Relaxed structures: F-43m InP(110) on Fm-3m K2Te(111)

5 cells of InP(110) on 4 of K2Te(111), with [001] along [10-1]; the film is strained by −2.3% and −4.3% in the plane and +2.5% along its normal. The learned potential PET-MAD placed the film on the substrate, for up to three pairs of terminations. DFT then relaxed up to 6 Å on each side of the interface, with the rest of the substrate held and the rest of the film rigid, and the same atoms of each slab alone.

The interface (55 In, 32 K, 55 P and 16 Te atoms), relaxed in r2SCAN+rVV10:
158
Lattice="5.7496 0 0 0 19.9171 0 0 0 56" pbc="T T F"
K 5.748 3.322 7.609
K 2.874 8.302 7.609
K 5.748 13.281 7.609
K 2.874 18.26 7.609
Te 0 0.001 8.715
Te 2.875 4.98 8.715
Te 0 9.959 8.715
Te 2.875 14.938 8.715
K 2.883 1.669 9.928
K 0.008 6.648 9.928
K 2.883 11.627 9.928
K 0.008 16.607 9.928
K 0 0 12.262
K 2.875 4.979 12.262
K 0 9.959 12.262
K 2.875 14.938 12.262
Te 2.875 1.66 13.435
Te 0 6.639 13.435
Te 2.875 11.618 13.435
Te 0 16.598 13.435
K 0 3.32 14.609
K 2.875 8.299 14.609
K 0 13.278 14.609
K 2.875 18.257 14.609
K 2.875 1.66 16.956
K 0 6.639 16.956
K 2.875 11.618 16.956
K 0 16.598 16.956
Te 0 3.32 18.13
Te 2.875 8.299 18.13
Te 0 13.278 18.13
Te 2.875 18.257 18.13
K 0 0 19.303
K 2.875 4.979 19.303
K 0 9.959 19.303
K 2.875 14.938 19.303
K 0.148 3.256 21.61
K 0.012 13.518 21.622
K 2.884 18.283 21.648
K 2.853 8.143 22.248
Te 3.139 4.891 22.746
Te 2.955 14.977 22.696
Te 5.712 19.874 22.818
K 2.629 11.799 23.711
K 2.807 1.615 23.864
Te 5.514 9.781 23.888
K 0.224 16.637 24.168
K 0.445 6.113 24.494
P 2.768 7.739 26.494
P 2.704 3.725 26.61
In 4.379 9.73 26.568
P 2.76 15.714 26.566
P 2.707 19.695 26.625
P 2.77 11.695 26.699
In 4.031 1.756 27.338
In 3.965 5.751 27.294
In 4.059 13.697 27.261
In 3.999 17.717 27.327
In 1.626 7.827 28.783
P 5.726 9.707 28.808
In 1.559 3.765 28.908
In 1.582 11.623 28.909
In 1.61 15.686 28.878
In 1.543 19.69 28.899
P 0.083 5.792 28.962
P 0.106 13.688 28.995
P 0.068 17.672 29.016
P 0.052 1.771 29.06
P 2.888 7.746 31.032
In 4.465 9.703 31.034
P 2.913 3.782 31.073
In 4.441 5.781 31.098
P 2.925 11.694 31.076
In 4.437 13.694 31.104
P 2.916 15.691 31.073
In 4.42 17.684 31.134
P 2.9 19.677 31.065
In 4.389 1.769 31.157
P 0.061 1.76 33.218
In 1.572 3.75 33.218
P 0.061 5.743 33.218
In 1.572 7.734 33.218
P 0.061 9.726 33.218
In 1.572 11.717 33.218
P 0.061 13.71 33.218
In 1.572 15.701 33.218
P 0.061 17.693 33.218
In 1.572 19.684 33.218
In 4.447 1.759 35.352
P 2.936 3.751 35.352
In 4.447 5.742 35.352
P 2.936 7.735 35.352
In 4.447 9.725 35.352
P 2.936 11.718 35.352
In 4.447 13.709 35.352
P 2.936 15.702 35.352
In 4.447 17.692 35.352
P 2.936 19.685 35.352
P 0.061 1.76 37.486
In 1.572 3.75 37.485
P 0.061 5.743 37.486
In 1.572 7.734 37.485
P 0.061 9.726 37.486
In 1.572 11.717 37.485
P 0.061 13.71 37.486
In 1.572 15.701 37.485
P 0.061 17.693 37.486
In 1.572 19.684 37.485
In 4.447 1.759 39.619
P 2.936 3.751 39.619
In 4.447 5.742 39.619
P 2.936 7.735 39.619
In 4.447 9.725 39.619
P 2.936 11.718 39.619
In 4.447 13.709 39.619
P 2.936 15.702 39.619
In 4.447 17.692 39.619
P 2.936 19.685 39.619
P 0.061 1.76 41.753
In 1.572 3.75 41.752
P 0.061 5.743 41.753
In 1.572 7.734 41.752
P 0.061 9.726 41.753
In 1.572 11.717 41.752
P 0.061 13.71 41.753
In 1.572 15.701 41.752
P 0.061 17.693 41.753
In 1.572 19.684 41.752
In 4.422 1.761 43.848
In 4.422 5.744 43.848
In 4.422 9.728 43.848
In 4.422 13.711 43.848
In 4.422 17.695 43.848
P 2.903 3.752 43.909
P 2.903 7.736 43.909
P 2.903 11.719 43.909
P 2.903 15.703 43.909
P 2.903 19.686 43.909
P 0.056 1.76 45.976
P 0.056 5.743 45.976
P 0.056 9.726 45.976
P 0.056 13.71 45.976
P 0.056 17.693 45.976
In 1.57 3.751 46.103
In 1.57 7.734 46.103
In 1.57 11.718 46.103
In 1.57 15.701 46.103
In 1.57 19.684 46.103
In 4.025 1.763 47.713
In 4.025 5.747 47.713
In 4.025 9.73 47.713
In 4.025 13.713 47.713
In 4.025 17.697 47.713
P 2.732 3.754 48.401
P 2.732 7.737 48.401
P 2.732 11.721 48.401
P 2.732 15.704 48.401
P 2.732 19.687 48.401

The strained slab of F-43m InP(110) alone (55 In and 55 P atoms), relaxed in r2SCAN+rVV10:
110
Lattice="5.7496 0 0 0 19.9171 0 0 0 35.84" pbc="T T F"
P 2.727 3.751 6.992
P 2.727 7.735 6.991
P 2.727 11.718 6.992
P 2.727 15.702 6.992
P 2.727 19.685 6.992
In 4.028 1.76 7.682
In 4.028 5.743 7.681
In 4.028 9.726 7.682
In 4.028 13.71 7.682
In 4.028 17.693 7.682
In 1.584 3.75 9.286
In 1.584 7.733 9.286
In 1.583 11.717 9.286
In 1.584 15.7 9.286
In 1.584 19.684 9.286
P 0.063 1.758 9.428
P 0.063 5.742 9.428
P 0.063 9.725 9.428
P 0.063 13.709 9.428
P 0.063 17.692 9.428
P 2.903 3.75 11.489
P 2.903 7.734 11.489
P 2.903 11.717 11.489
P 2.903 15.701 11.489
P 2.903 19.684 11.489
In 4.425 1.759 11.553
In 4.425 5.742 11.553
In 4.425 9.726 11.553
In 4.425 13.709 11.553
In 4.425 17.692 11.553
P 0.063 1.758 13.653
In 1.575 3.749 13.653
P 0.063 5.742 13.653
In 1.575 7.732 13.653
P 0.063 9.725 13.653
In 1.575 11.716 13.653
P 0.063 13.708 13.653
In 1.575 15.699 13.653
P 0.063 17.692 13.653
In 1.575 19.683 13.653
In 4.449 1.757 15.786
P 2.938 3.75 15.787
In 4.449 5.741 15.786
P 2.938 7.733 15.787
In 4.449 9.724 15.786
P 2.938 11.717 15.787
In 4.449 13.707 15.786
P 2.938 15.7 15.787
In 4.449 17.691 15.786
P 2.938 19.683 15.787
P 0.063 1.758 17.92
In 1.575 3.749 17.92
P 0.063 5.742 17.92
In 1.575 7.732 17.92
P 0.063 9.725 17.92
In 1.575 11.716 17.92
P 0.063 13.708 17.92
In 1.575 15.699 17.92
P 0.063 17.692 17.92
In 1.575 19.683 17.92
In 4.449 1.757 20.053
P 2.938 3.75 20.054
In 4.449 5.741 20.053
P 2.938 7.733 20.054
In 4.449 9.724 20.053
P 2.938 11.717 20.054
In 4.449 13.707 20.053
P 2.938 15.7 20.054
In 4.449 17.691 20.053
P 2.938 19.683 20.054
P 0.063 1.758 22.187
In 1.575 3.749 22.187
P 0.063 5.742 22.187
In 1.575 7.732 22.187
P 0.063 9.725 22.187
In 1.575 11.716 22.187
P 0.063 13.708 22.187
In 1.575 15.699 22.187
P 0.063 17.692 22.187
In 1.575 19.683 22.187
In 4.425 1.76 24.282
P 2.906 3.751 24.344
In 4.425 5.743 24.282
P 2.906 7.734 24.344
In 4.425 9.726 24.282
P 2.906 11.718 24.344
In 4.425 13.71 24.282
P 2.906 15.701 24.344
In 4.425 17.693 24.282
P 2.906 19.684 24.344
P 0.058 1.758 26.411
P 0.058 5.741 26.411
P 0.058 9.725 26.411
P 0.058 13.708 26.411
P 0.058 17.692 26.411
In 1.572 3.749 26.538
In 1.572 7.733 26.538
In 1.572 11.716 26.538
In 1.572 15.7 26.538
In 1.572 19.683 26.538
In 4.027 1.762 28.147
In 4.027 5.745 28.147
In 4.027 9.728 28.147
In 4.027 13.712 28.147
In 4.027 17.695 28.147
P 2.735 3.752 28.835
P 2.735 7.736 28.835
P 2.735 11.719 28.835
P 2.735 15.703 28.835
P 2.735 19.686 28.835
